Relaxed point defects in BiRb3Se3 (R3m)

Each is one defect in a periodic cell, named by the atoms that it adds and removes. Nearby atoms may have rearranged, and its site needn't be the most stable one. Unless it was free, the lattice is the bulk crystal's, which may come from another functional.

Se in place of one Rb atom (Bi8Rb23Se25, charge +2, atomic moments summing to 0.6 μB), loosely relaxed in r2SCAN+rVV10:
56
Lattice="11.2082 -6.471 -4.678 -11.2082 -6.471 -4.678 0 12.9421 -4.678" pbc="T T T"
Rb -2.327 -1.36 -11.754
Rb 0.029 2.681 -11.816
Rb 2.266 -1.442 -11.601
Rb 2.319 -7.898 -9.446
Rb -2.338 -7.729 -9.45
Bi -5.355 -3.228 -9.404
Bi 5.44 -3.239 -9.379
Rb 8.086 1.905 -9.407
Rb -0.231 -3.709 -9.294
Rb -3.286 1.757 -9.279
Rb -8.007 1.938 -9.342
Rb 5.808 6.144 -9.317
Rb 3.135 1.742 -9.206
Bi 0.105 5.682 -9.175
Rb -5.846 6.043 -9.222
Se -0.099 2.769 -8.325
Se -2.092 -1.132 -8.208
Se 1.906 -1.23 -8.075
Se -5.328 -7.15 -8.016
Bi -0.114 0.162 -7.149
Rb 0.091 9.308 -7.085
Rb 2.905 -4.668 -7.041
Rb -7.902 -4.525 -6.973
Rb 8.103 -4.54 -7.033
Rb -5.779 -0.395 -6.975
Rb 5.767 -0.396 -6.916
Rb -2.748 5.065 -6.884
Rb 2.814 5.131 -6.897
Se -2.591 -5.524 -6.425
Se 7.825 2.089 -6.01
Se -2.218 -7.828 -5.908
Se 2.164 -7.808 -5.906
Se -3.683 2.032 -5.859
Se -0.476 -4.669 -5.823
Se -7.861 2.042 -5.821
Se 3.679 2.088 -5.828
Se -5.809 5.683 -5.76
Se 5.817 5.714 -5.809
Rb -2.733 -1.374 -4.756
Rb 0.09 2.974 -4.701
Rb 2.741 -1.083 -4.627
Se 3.572 -4.32 -3.734
Se -3.611 -4.464 -3.638
Se -2.055 5.354 -3.609
Se 2.138 5.379 -3.597
Se 0.026 9.015 -3.637
Se -7.859 -4.439 -3.478
Se 7.816 -4.303 -3.532
Se -5.824 -0.818 -3.471
Bi -5.739 -3.255 -2.473
Bi 5.653 -3.195 -2.474
Bi 0.035 6.609 -2.527
Se -2.077 -1.2 -1.39
Se 2.169 -1.183 -1.275
Se 0.063 2.429 -1.297
Bi 0.019 -0.018 -0.249

Se in place of one Rb atom (Bi8Rb23Se25, charge -2, atomic moments summing to 0.6 μB), loosely relaxed in r2SCAN+rVV10:
56
Lattice="11.2082 -6.471 -4.678 -11.2082 -6.471 -4.678 0 12.9421 -4.678" pbc="T T T"
Bi 0.012 -6.469 -11.668
Rb -2.501 -1.381 -11.683
Rb 2.624 -1.404 -11.697
Rb 0.094 2.821 -11.744
Rb -8.076 1.833 -9.279
Rb 3.206 1.821 -9.292
Rb -3.077 2.099 -9.349
Rb 5.652 6.035 -9.288
Rb -2.556 -7.655 -9.165
Rb -0.214 -3.636 -9.183
Rb 8.12 1.793 -9.156
Se -1.952 -0.887 -8.407
Se 2.11 -1.197 -8.244
Se 0.116 2.604 -8.208
Se -3.316 8.393 -7.859
Rb -8.199 -4.979 -7.094
Rb 3.218 -4.733 -7.071
Rb -5.389 -0.106 -7.083
Bi 0.091 0.163 -7.136
Rb 8.142 -4.781 -7.011
Rb 5.566 -0.357 -7.005
Rb 2.544 5.016 -6.984
Bi -5.495 9.651 -7.009
Rb -2.36 5.161 -6.932
Rb -0.041 9.185 -6.94
Se -5.401 -3.347 -6.815
Se 2.21 -7.745 -6
Se 0.088 -4.128 -5.857
Se -5.499 5.687 -5.873
Se -1.987 -7.714 -5.84
Se 3.385 1.947 -5.788
Se 7.784 1.997 -5.84
Se -7.585 2.079 -5.833
Se -3.341 2.149 -5.824
Se 5.624 5.82 -5.78
Rb -5.162 -6.378 -5.213
Rb -2.654 -2.045 -5.224
Rb -8.295 -1.678 -4.954
Bi 0.145 -6.55 -4.797
Bi 5.635 3.229 -4.811
Rb 2.259 -1.618 -4.685
Bi -5.48 3.3 -4.731
Bi 0.019 12.807 -4.734
Rb -0.018 2.852 -4.595
Se 5.399 -1.08 -3.728
Se 7.707 -4.434 -3.561
Se 2.012 5.316 -3.59
Se 3.419 -4.626 -3.54
Se -7.557 -4.584 -3.432
Se -5.403 -0.859 -3.431
Se -2.099 5.242 -3.387
Se 0.024 8.913 -3.396
Bi 5.513 -3.376 -2.46
Se 2.084 -1.409 -1.155
Se -2.064 -1.302 -1.196
Se 0.027 2.301 -1.15

Rb in place of one Se atom (Bi8Rb25Se23, charge +1), relaxed in r2SCAN+rVV10:
56
Lattice="11.2082 -6.471 -4.678 -11.2082 -6.471 -4.678 0 12.9421 -4.678" pbc="T T T"
Rb -2.505 -1.41 -11.68
Rb -0.108 2.838 -11.695
Rb 2.53 -1.197 -11.63
Rb -5.859 6.149 -9.454
Rb -2.438 -8.023 -9.352
Rb 3.194 1.912 -9.358
Rb 5.534 5.981 -9.354
Bi 0.044 6.428 -9.381
Rb 2.403 -7.862 -9.31
Rb 0.116 -3.599 -9.347
Rb -3.19 1.738 -9.296
Rb -8 1.818 -9.278
Rb 7.961 1.875 -9.128
Se 0.027 2.371 -8.263
Se -2.029 -1.254 -8.232
Se 2.182 -1.203 -8.181
Rb -2.739 8.024 -8.005
Rb -3.117 -4.684 -7.249
Bi 0.053 -0.021 -7.111
Rb 7.905 -4.836 -6.955
Rb 3.078 -4.569 -7.014
Rb 5.567 -0.373 -7.006
Rb 2.477 5.034 -6.969
Rb -8.156 -4.543 -6.937
Rb -5.752 -0.385 -6.935
Rb -2.186 4.64 -6.9
Rb 0.475 9.266 -6.895
Se -5.317 5.789 -6.078
Se 2.033 -7.654 -5.932
Se 7.639 2.052 -5.855
Se -7.628 2.245 -5.921
Se -3.508 1.908 -5.83
Se 3.468 2.025 -5.848
Se 5.578 5.677 -5.843
Se -2.24 -7.566 -5.666
Se -0.187 -4.008 -5.657
Rb -2.666 -1.261 -4.775
Bi -5.495 3.384 -4.846
Bi 5.534 3.265 -4.739
Rb 2.495 -1.351 -4.616
Rb 0.025 2.77 -4.598
Se 3.548 -4.455 -3.582
Se 5.668 -0.869 -3.555
Se 7.731 -4.538 -3.506
Se -7.937 -4.412 -3.515
Se -5.761 -0.618 -3.506
Se -2.098 5.268 -3.535
Se 2.077 5.266 -3.512
Se -0.006 8.882 -3.522
Bi -5.688 -3.183 -2.646
Bi 5.64 -3.289 -2.435
Bi -0.019 6.472 -2.408
Se -2.08 -1.531 -1.401
Se -0.158 2.243 -1.235
Se 2.181 -1.158 -1.15
Bi -0.09 -0.177 -0.164

Rb in place of one Se atom (Bi8Rb25Se23, charge +2, atomic moments summing to 0.6 μB), relaxed in r2SCAN+rVV10:
56
Lattice="11.2082 -6.471 -4.678 -11.2082 -6.471 -4.678 0 12.9421 -4.678" pbc="T T T"
Rb -2.493 -1.415 -11.652
Rb -0.16 2.847 -11.687
Rb 2.506 -1.24 -11.627
Rb -5.839 5.98 -9.468
Rb -2.443 -8.015 -9.353
Rb 2.362 -7.839 -9.369
Bi 0.059 6.423 -9.381
Rb 0.108 -3.597 -9.35
Rb -3.192 1.734 -9.286
Rb -8.006 1.816 -9.265
Rb 3.167 1.86 -9.307
Rb 5.567 6.027 -9.302
Rb 8.002 1.847 -9.118
Se 0.031 2.391 -8.273
Se -2.014 -1.245 -8.219
Se 2.194 -1.211 -8.187
Rb -2.793 8.062 -8.034
Rb -3.083 -4.701 -7.295
Bi 0.08 -0.001 -7.128
Rb 7.928 -4.796 -6.951
Rb -8.167 -4.558 -7.002
Rb 3.047 -4.532 -7.008
Rb -5.744 -0.368 -7.001
Rb 5.577 -0.384 -6.977
Rb -2.19 4.627 -6.887
Rb 2.467 5.039 -6.948
Rb 0.489 9.274 -6.882
Se -5.33 5.833 -6.093
Se 2.032 -7.652 -5.979
Se 3.467 2.023 -5.855
Se 7.64 2.051 -5.871
Se -7.622 2.229 -5.89
Se 5.578 5.677 -5.851
Se -3.539 1.909 -5.804
Se -2.247 -7.544 -5.633
Se -0.206 -4.008 -5.626
Rb -2.508 -1.19 -4.791
Bi 5.539 3.261 -4.755
Bi -5.505 3.424 -4.844
Rb 2.5 -1.348 -4.606
Rb 0.022 2.777 -4.585
Se 3.537 -4.467 -3.595
Se -7.826 -4.392 -3.57
Se -5.724 -0.725 -3.563
Se 7.744 -4.543 -3.51
Se 5.668 -0.883 -3.54
Se -2.113 5.251 -3.532
Se 2.067 5.27 -3.51
Se -0.002 8.9 -3.523
Bi 5.636 -3.319 -2.45
Bi -5.798 -3.12 -2.515
Bi -0.04 6.484 -2.426
Se -2.126 -1.548 -1.416
Se -0.142 2.24 -1.207
Se 2.17 -1.135 -1.125
Bi -0.127 -0.194 -0.167

Rb in place of one Bi atom (Bi7Rb25Se24, charge -2), relaxed in r2SCAN+rVV10:
56
Lattice="11.2082 -6.471 -4.678 -11.2082 -6.471 -4.678 0 12.9421 -4.678" pbc="T T T"
Rb -0.005 0.005 -13.974
Rb -2.621 -1.516 -11.718
Rb 2.618 -1.506 -11.723
Rb 0.005 3.029 -11.721
Rb 0.002 -3.713 -9.4
Rb -3.209 1.857 -9.395
Rb 3.216 1.859 -9.399
Rb -2.536 -7.899 -9.308
Rb 2.546 -7.896 -9.308
Rb 8.112 1.747 -9.307
Rb -8.113 1.756 -9.313
Rb -5.575 6.148 -9.313
Rb 5.575 6.145 -9.307
Se -2.082 -1.203 -8.31
Se 2.088 -1.203 -8.311
Se 0.003 2.408 -8.309
Bi 0.003 0 -7.179
Rb 3.172 -4.568 -7.054
Rb -5.544 -0.457 -7.051
Rb 5.544 -0.461 -7.053
Rb -2.373 5.032 -7.052
Rb 2.376 5.029 -7.05
Rb -3.164 -4.568 -7.05
Rb -8.171 -4.716 -6.78
Rb 8.176 -4.718 -6.78
Rb 0 9.433 -6.78
Se 0.004 -3.872 -5.951
Se 3.353 1.933 -5.951
Se -2.055 -7.526 -5.858
Se 2.062 -7.525 -5.855
Se -3.353 1.937 -5.946
Se -7.55 1.988 -5.864
Se 7.55 1.979 -5.854
Se -5.492 5.546 -5.863
Se 5.492 5.544 -5.856
Bi 0.002 -6.235 -4.752
Bi -5.404 3.121 -4.755
Bi 5.4 3.116 -4.753
Rb -2.395 -1.386 -4.587
Rb 2.403 -1.387 -4.585
Rb 0.004 2.77 -4.588
Se -3.405 -4.463 -3.638
Se 3.408 -4.466 -3.642
Se -5.558 -0.71 -3.634
Se 5.571 -0.718 -3.639
Se -2.168 5.169 -3.635
Se 2.166 5.18 -3.637
Se -7.553 -4.358 -3.373
Se 7.556 -4.361 -3.367
Se -0.001 8.717 -3.375
Bi -5.266 -3.039 -2.367
Bi 5.27 -3.043 -2.371
Bi -0.002 6.078 -2.371
Se -2.639 -1.531 -1.117
Se 2.631 -1.519 -1.123
Se 0.007 3.057 -1.115

Rb in place of one Bi atom (Bi7Rb25Se24, charge -1, atomic moments summing to 0.6 μB), loosely relaxed in r2SCAN+rVV10:
56
Lattice="11.2082 -6.471 -4.678 -11.2082 -6.471 -4.678 0 12.9421 -4.678" pbc="T T T"
Rb 0.054 -0.032 -13.955
Rb -2.617 -1.512 -11.712
Rb 2.624 -1.509 -11.691
Rb 0.008 3.023 -11.711
Se -8.515 4.915 -10.45
Rb 0.008 -3.716 -9.376
Rb -3.214 1.86 -9.365
Rb 3.224 1.856 -9.374
Rb -2.551 -7.86 -9.318
Rb 2.538 -7.881 -9.309
Rb -8.096 1.688 -9.313
Rb 8.096 1.745 -9.311
Rb 5.537 6.141 -9.318
Rb -5.511 6.165 -9.312
Se -2.086 -1.207 -8.311
Se 2.098 -1.209 -8.294
Se 0.005 2.413 -8.309
Bi 0.001 0 -7.192
Rb 3.157 -4.567 -7.058
Rb 5.535 -0.448 -7.056
Rb -3.153 -4.545 -7.027
Rb -5.526 -0.458 -7.043
Rb -2.366 5.019 -7.044
Rb 2.359 5.008 -7.024
Rb 8.16 -4.712 -6.85
Rb -8.157 -4.733 -6.824
Rb 0.017 9.431 -6.828
Se -2.073 -7.535 -5.871
Se 2.075 -7.543 -5.861
Se 0.002 -3.887 -5.899
Se -3.365 1.945 -5.91
Se 3.367 1.945 -5.898
Se -7.564 1.974 -5.881
Se 7.571 1.979 -5.862
Se -5.489 5.566 -5.878
Se 5.488 5.565 -5.867
Bi 0.003 -6.281 -4.759
Bi -5.441 3.142 -4.771
Bi 5.441 3.139 -4.757
Rb -2.421 -1.363 -4.61
Rb 2.406 -1.389 -4.615
Rb -0.033 2.778 -4.613
Se 3.414 -4.455 -3.633
Se -3.397 -4.417 -3.572
Se -5.587 -0.717 -3.622
Se 5.565 -0.728 -3.63
Se 2.123 5.149 -3.563
Se -2.172 5.2 -3.622
Se -7.585 -4.389 -3.412
Se 7.607 -4.387 -3.4
Se 0.011 8.762 -3.415
Bi -5.36 -3.057 -2.387
Bi 5.324 -3.075 -2.417
Bi -0.037 6.176 -2.383
Se -2.619 -1.504 -1.121
Se -0.007 3.023 -1.122

Bi in place of one Rb atom (Bi9Rb23Se24, charge +2), relaxed in r2SCAN+rVV10:
56
Lattice="11.2082 -6.471 -4.678 -11.2082 -6.471 -4.678 0 12.9421 -4.678" pbc="T T T"
Rb -0.049 2.843 -11.693
Rb -2.349 -1.577 -11.618
Rb 2.413 -1.35 -11.601
Se -3.248 -4.588 -10.055
Rb -2.335 -7.998 -9.507
Rb 0.12 -3.642 -9.487
Rb 2.363 -7.812 -9.36
Rb -8.051 1.854 -9.368
Bi -5.504 -3.272 -9.297
Rb -3.205 1.517 -9.271
Rb 3.171 1.74 -9.277
Rb 8.024 1.845 -9.323
Rb 5.674 6.122 -9.305
Rb -5.897 6.035 -9.217
Se -0.039 2.341 -8.265
Se -2.061 -1.421 -8.093
Se 2.111 -1.253 -8.089
Se -5.316 -7.067 -7.987
Bi -0.013 -0.054 -7.05
Rb -2.532 4.977 -7.06
Rb 0.039 9.409 -7.089
Bi -5.482 -9.624 -7.035
Rb 7.998 -4.696 -6.981
Rb 3.031 -4.547 -7.015
Rb 2.523 4.992 -7.001
Bi -3.088 -4.985 -6.859
Rb -8.086 -4.532 -6.915
Rb -5.698 -0.413 -6.936
Rb 5.81 -0.419 -6.911
Se -0.445 -4.143 -6.165
Se -2.254 -7.486 -6.078
Se 1.975 -7.582 -5.895
Se -3.554 2.021 -5.869
Se 3.707 1.996 -5.863
Se -7.71 2.094 -5.902
Se 5.731 5.527 -5.878
Se -5.6 5.74 -5.81
Bi -0.084 -6.442 -4.798
Bi -5.623 3.277 -4.766
Rb -0.031 2.83 -4.677
Rb -2.581 -1.288 -4.647
Rb 2.713 -1.118 -4.582
Se -3.622 -4.457 -3.963
Se -0.007 8.895 -3.658
Se 3.645 -4.245 -3.616
Se -2.091 5.288 -3.641
Se 2.118 5.26 -3.597
Se -7.852 -4.359 -3.469
Se -5.737 -0.781 -3.481
Se 7.772 -4.404 -3.45
Bi -5.64 -3.249 -2.562
Bi 0.01 6.488 -2.536
Se -2.163 -1.269 -1.183
Se 2.082 -1.174 -1.199
Se -0.063 2.384 -1.224
Bi -0.053 -0.024 -0.108

Bi in place of one Rb atom (Bi9Rb23Se24, charge +1, atomic moments summing to 0.6 μB), loosely relaxed in r2SCAN+rVV10:
56
Lattice="11.2082 -6.471 -4.678 -11.2082 -6.471 -4.678 0 12.9421 -4.678" pbc="T T T"
Rb -2.443 -1.504 -11.699
Rb 2.421 -1.363 -11.609
Rb 0.003 2.79 -11.642
Se -3.326 -4.496 -10.041
Rb -2.26 -8.093 -9.445
Rb 0.068 -3.574 -9.425
Rb 8.109 1.822 -9.438
Rb -8.044 1.88 -9.365
Rb 5.581 6.116 -9.366
Rb 2.411 -7.842 -9.308
Bi -5.582 -3.123 -9.314
Rb -3.127 1.739 -9.278
Rb 3.178 1.794 -9.267
Rb -5.77 6.075 -9.247
Se -1.989 -1.2 -8.247
Se 0.03 2.488 -8.187
Se 2.145 -1.188 -8.088
Bi -3.143 -5.31 -7.254
Bi -5.442 -9.701 -7.089
Rb 8.05 -4.749 -7.052
Bi 0.014 0.048 -7.069
Rb 0.057 9.393 -7.135
Rb 2.917 -4.532 -6.991
Rb 5.801 -0.35 -6.958
Rb -2.541 4.994 -6.977
Rb 2.468 5.042 -7.009
Rb -8.006 -4.534 -6.868
Rb -5.687 -0.367 -6.941
Se -0.522 -4.211 -6.153
Se -2.323 -7.788 -5.868
Se 1.931 -7.579 -5.874
Se -7.759 2.061 -5.863
Se 5.661 5.702 -5.896
Se -3.58 2.016 -5.85
Se 3.651 2.046 -5.833
Se -5.63 5.671 -5.802
Bi -0.208 -6.491 -4.803
Rb -2.619 -1.539 -4.811
Bi -5.663 3.237 -4.719
Rb 2.674 -1.112 -4.601
Rb -0.011 2.867 -4.63
Se -3.575 -4.521 -3.601
Se 3.629 -4.241 -3.625
Se -2.085 5.313 -3.555
Se 2.12 5.297 -3.57
Se -0.005 8.938 -3.629
Se 7.78 -4.508 -3.538
Se -5.673 -0.83 -3.497
Se -7.806 -4.414 -3.432
Se 5.862 -0.693 -3.433
Bi 0.029 6.536 -2.49
Bi -5.625 -3.265 -2.432
Se -2.088 -1.253 -1.258
Se 2.131 -1.181 -1.204
Se 0 2.391 -1.21
Bi -0.011 -0.032 -0.116
